Relaxed point defects in CdV4O10 (P-1)

Each is one defect in a periodic cell, named by the atoms that it adds and removes. Nearby atoms may have rearranged, and its site needn't be the most stable one. Unless it was free, the lattice is the bulk crystal's, which may come from another functional.

One V vacancy (Cd6O60V23, net moment 7 μB), relaxed in r2SCAN+U:
89
Lattice="8.1281 6.8718 0.2211 6.1959 0.0759 8.7582 -2.3 -7.3267 -17.6349" pbc="T T T"
O 0.932 -4.726 -16.098
V 1.276 -4.539 -14.536
V 4.098 -3.34 -14.455
O 2.275 -3.09 -14.278
O 4.596 -1.774 -14.137
O 1.227 -6.383 -14.011
O 6.883 -0.537 -13.789
O 3.934 -3.457 -12.124
O 5.074 0.006 -12.067
O 8.507 -1.192 -11.873
O 1.465 -4.474 -11.797
V 1.283 -6.419 -11.571
V -0.4 -3.912 -11.642
V 5.631 -4.1 -11.453
V 2.439 -2.861 -11.487
O 6.504 -2.394 -11.54
O 7.547 1.018 -11.504
V 6.552 -0.551 -11.361
O 2.729 -2.729 -9.897
O 5.325 -4.289 -9.846
O 6.169 -0.439 -9.755
O 9.695 0.17 -9.788
Cd 10.498 -1.603 -8.663
Cd 4.211 -1.382 -8.707
Cd 6.191 1.881 -8.543
O 4.482 -3.07 -7.309
O 8.79 -1.032 -7.343
O 11.668 0.012 -7.273
O 5.119 0.347 -7.332
O 7.953 1.47 -7.341
O 2.411 -0.56 -7.248
V 8.336 0.2 -6.375
O 3.688 -4.969 -5.686
V 4.187 -3.386 -5.72
V 5.217 0.256 -5.658
V 2.468 -0.905 -5.613
V 11.374 0.083 -5.642
O 2.403 -2.609 -5.517
O 4.379 -1.287 -5.421
O 6.854 -0.218 -5.359
O 5.299 2.121 -5.388
O 9.614 0.633 -5.251
O 5.951 -3.849 -5.092
O 3.345 0.84 -5.056
O 7.781 3.19 -4.971
O 4.038 -3.272 -3.559
O 2.596 -0.957 -3.328
O 5.224 0.178 -3.339
O 6.045 3.729 -3.255
O 8.689 -1.011 -3.185
O 6.696 -2.175 -3.097
O 7.698 1.154 -3.079
O 9.703 2.547 -2.907
V 2.516 -2.77 -2.84
V 6.749 -0.398 -2.772
V 0.628 -0.337 -2.755
V 9.523 0.636 -2.774
O 8.714 4.725 -2.808
V 3.451 0.704 -2.744
V 7.806 3.063 -2.703
O 5.397 -3.589 -1.289
O 0.458 -0.361 -1.098
O 6.558 -0.361 -1.113
O 3.577 0.366 -1.118
O 9.589 0.48 -1.106
O 7.521 2.894 -1.083
O 10.972 4.139 -1.033
Cd 4.612 -1.312 -0.05
Cd 1.604 1.188 0.283
Cd 7.679 1.202 0.305
O 5.64 0.253 1.447
O 2.562 -0.442 1.464
O 9.275 2.583 1.592
O 6.698 3.854 1.567
O 12.551 3.889 1.566
V 5.442 0.371 3.093
V 9.562 2.736 3.17
O 4.442 -1.236 3.325
O 5.578 2.085 3.31
V 12.526 3.774 3.274
V 10.695 6.205 3.317
O 10.432 4.374 3.502
O 7.027 -0.239 3.635
O 8.028 3.154 3.865
O 5.316 0.303 5.44
O 7.811 1.293 5.84
O 9.815 2.717 5.914
V 10.761 4.341 6.253
O 11.146 4.421 7.808
